Relaxed structures: Fm-3m Cu(100) on I-4 ZnIn2Se4(100)

10 cells of Cu(100) on 1 of ZnIn2Se4(100), with [01-3] along [010]; the film is strained by +2.3% and +1.1% in the plane and −2.5% along its normal. The learned potential PET-MAD placed the film on the substrate, for up to three pairs of terminations. DFT then relaxed up to 6 Å on each side of the interface, with the rest of the substrate held and the rest of the film rigid, and the same atoms of each slab alone.

The interface (Cu70In16Se32Zn8), relaxed in r2SCAN+rVV10:
126
Lattice="5.7044 0 0 0 11.5475 0 0 0 48" pbc="T T F"
Se 1.536 7.035 6.636
Se 4.326 10.201 6.588
In 0.022 8.534 7.952
Zn 2.514 6.176 8.546
In 3.219 11.057 8.636
Se 1.354 4.264 9.511
Se 4.468 1.53 9.633
Se 4.177 7.357 9.784
Se 1.326 9.952 9.882
Zn 0.011 0.024 11.169
In 2.836 2.9 11.152
In 5.69 5.774 11.156
Se 4.202 10.03 12.383
Se 1.624 7.292 12.504
Se 1.229 1.518 12.656
Se 4.354 4.256 12.777
In 2.852 0 14.006
Zn 2.852 5.774 14.006
In 0 8.661 14.006
Se 1.35 4.256 15.235
Se 4.476 1.518 15.356
Se 4.081 7.292 15.508
Se 1.502 10.03 15.63
Zn 0 0 16.858
In 2.852 2.887 16.858
In 0 5.774 16.858
Se 4.202 10.03 18.087
Se 1.624 7.292 18.208
Se 1.229 1.518 18.36
Se 4.354 4.256 18.482
In 2.852 0 19.711
Zn 2.852 5.774 19.711
In 0 8.661 19.711
Se 1.35 4.256 20.939
Se 4.476 1.518 21.061
Se 4.081 7.292 21.213
Se 1.502 10.03 21.334
Zn 0 0 22.563
In 2.852 2.887 22.563
In 0 5.774 22.563
Se 4.202 10.03 23.791
Se 1.624 7.292 23.913
Se 1.157 1.57 24.055
Se 4.327 4.287 24.212
In 2.814 0.035 25.299
In 5.612 8.537 25.352
Zn 2.899 5.794 25.579
Se 4.019 1.673 26.905
Se 1.474 9.971 26.859
Se 1.258 4.604 26.96
Se 4.154 7.364 27.072
Zn 5.567 0.051 27.467
In 0.663 6.617 28.684
In 2.189 2.912 28.791
Se 4.31 4.65 29.513
Se 0.679 11.52 29.743
Cu 1.408 1.817 31.085
Cu 3.638 2.908 31.143
Cu 0.273 4.04 31.115
Cu 2.504 5.289 31.085
Cu 4.798 6.449 31.1
Cu 1.35 7.515 31.063
Cu 0.126 9.694 31.142
Cu 4.685 0.618 31.214
Cu 3.586 8.64 31.185
Cu 2.518 10.908 31.175
Cu 0.81 5.787 32.846
Cu 0.772 0.021 32.895
Cu 3.045 1.184 32.871
Cu 5.354 2.335 32.873
Cu 1.915 3.507 32.851
Cu 4.227 4.659 32.875
Cu 3.055 6.938 32.865
Cu 5.338 8.067 32.869
Cu 1.884 9.214 32.868
Cu 4.172 10.385 32.877
Cu 4.764 0.59 34.603
Cu 1.348 1.752 34.598
Cu 3.63 2.917 34.591
Cu 0.212 4.063 34.606
Cu 2.497 5.21 34.601
Cu 4.779 6.365 34.594
Cu 1.35 7.513 34.613
Cu 3.618 8.665 34.622
Cu 0.19 9.822 34.587
Cu 2.48 10.977 34.597
Cu 0.775 0.014 36.335
Cu 3.057 1.169 36.335
Cu 5.339 2.323 36.335
Cu 1.916 3.478 36.335
Cu 4.198 4.633 36.335
Cu 0.775 5.788 36.335
Cu 3.057 6.942 36.335
Cu 5.339 8.097 36.335
Cu 1.916 9.252 36.335
Cu 4.198 10.407 36.335
Cu 4.768 0.591 38.043
Cu 1.345 1.746 38.043
Cu 3.627 2.901 38.043
Cu 0.204 4.056 38.043
Cu 2.486 5.21 38.043
Cu 4.768 6.365 38.043
Cu 1.345 7.52 38.043
Cu 3.627 8.675 38.043
Cu 0.204 9.829 38.043
Cu 2.486 10.984 38.043
Cu 0.773 0.016 39.782
Cu 3.055 1.171 39.782
Cu 5.337 2.325 39.782
Cu 1.914 3.48 39.782
Cu 4.196 4.635 39.782
Cu 0.773 5.79 39.782
Cu 3.055 6.944 39.782
Cu 5.337 8.099 39.782
Cu 1.914 9.254 39.782
Cu 4.196 10.409 39.782
Cu 4.766 0.594 41.457
Cu 1.344 1.749 41.457
Cu 3.626 2.904 41.457
Cu 0.203 4.058 41.457
Cu 2.485 5.213 41.457
Cu 4.766 6.368 41.457
Cu 1.344 7.523 41.457
Cu 3.626 8.677 41.457
Cu 0.203 9.832 41.457
Cu 2.485 10.987 41.457

The strained slab of Fm-3m Cu(100) alone (Cu70), relaxed in r2SCAN+rVV10:
70
Lattice="5.7044 0 0 0 11.5475 0 0 0 24" pbc="T T F"
Cu 4.769 0.594 6.847
Cu 1.346 1.749 6.848
Cu 3.627 2.903 6.847
Cu 0.205 4.058 6.848
Cu 2.487 5.212 6.848
Cu 4.768 6.368 6.848
Cu 1.346 7.522 6.847
Cu 3.628 8.677 6.848
Cu 0.205 9.832 6.847
Cu 2.487 10.986 6.847
Cu 0.776 0.016 8.53
Cu 3.058 1.171 8.53
Cu 5.339 2.326 8.53
Cu 1.917 3.481 8.531
Cu 4.198 4.635 8.53
Cu 0.776 5.79 8.53
Cu 3.057 6.945 8.53
Cu 5.34 8.1 8.53
Cu 1.916 9.254 8.53
Cu 4.199 10.409 8.53
Cu 4.769 0.594 10.269
Cu 1.346 1.748 10.269
Cu 3.628 2.903 10.269
Cu 0.205 4.058 10.269
Cu 2.487 5.213 10.269
Cu 4.769 6.368 10.269
Cu 1.347 7.522 10.269
Cu 3.628 8.677 10.269
Cu 0.206 9.832 10.269
Cu 2.487 10.986 10.269
Cu 0.776 0.016 12.002
Cu 3.058 1.171 12.002
Cu 5.34 2.326 12.002
Cu 1.917 3.481 12.002
Cu 4.199 4.635 12.002
Cu 0.776 5.79 12.002
Cu 3.058 6.945 12.002
Cu 5.34 8.1 12.002
Cu 1.917 9.254 12.002
Cu 4.199 10.409 12.002
Cu 4.769 0.594 13.71
Cu 1.346 1.748 13.71
Cu 3.628 2.903 13.71
Cu 0.205 4.058 13.71
Cu 2.487 5.213 13.71
Cu 4.769 6.367 13.71
Cu 1.346 7.522 13.71
Cu 3.628 8.677 13.71
Cu 0.205 9.832 13.71
Cu 2.487 10.986 13.71
Cu 0.774 0.018 15.449
Cu 3.056 1.173 15.449
Cu 5.338 2.328 15.449
Cu 1.915 3.482 15.449
Cu 4.197 4.637 15.449
Cu 0.774 5.792 15.449
Cu 3.056 6.947 15.449
Cu 5.338 8.101 15.449
Cu 1.915 9.256 15.449
Cu 4.197 10.411 15.449
Cu 4.767 0.597 17.124
Cu 1.345 1.751 17.124
Cu 3.626 2.906 17.124
Cu 0.204 4.061 17.124
Cu 2.485 5.215 17.124
Cu 4.767 6.37 17.124
Cu 1.345 7.525 17.124
Cu 3.626 8.68 17.124
Cu 0.204 9.835 17.124
Cu 2.485 10.989 17.124
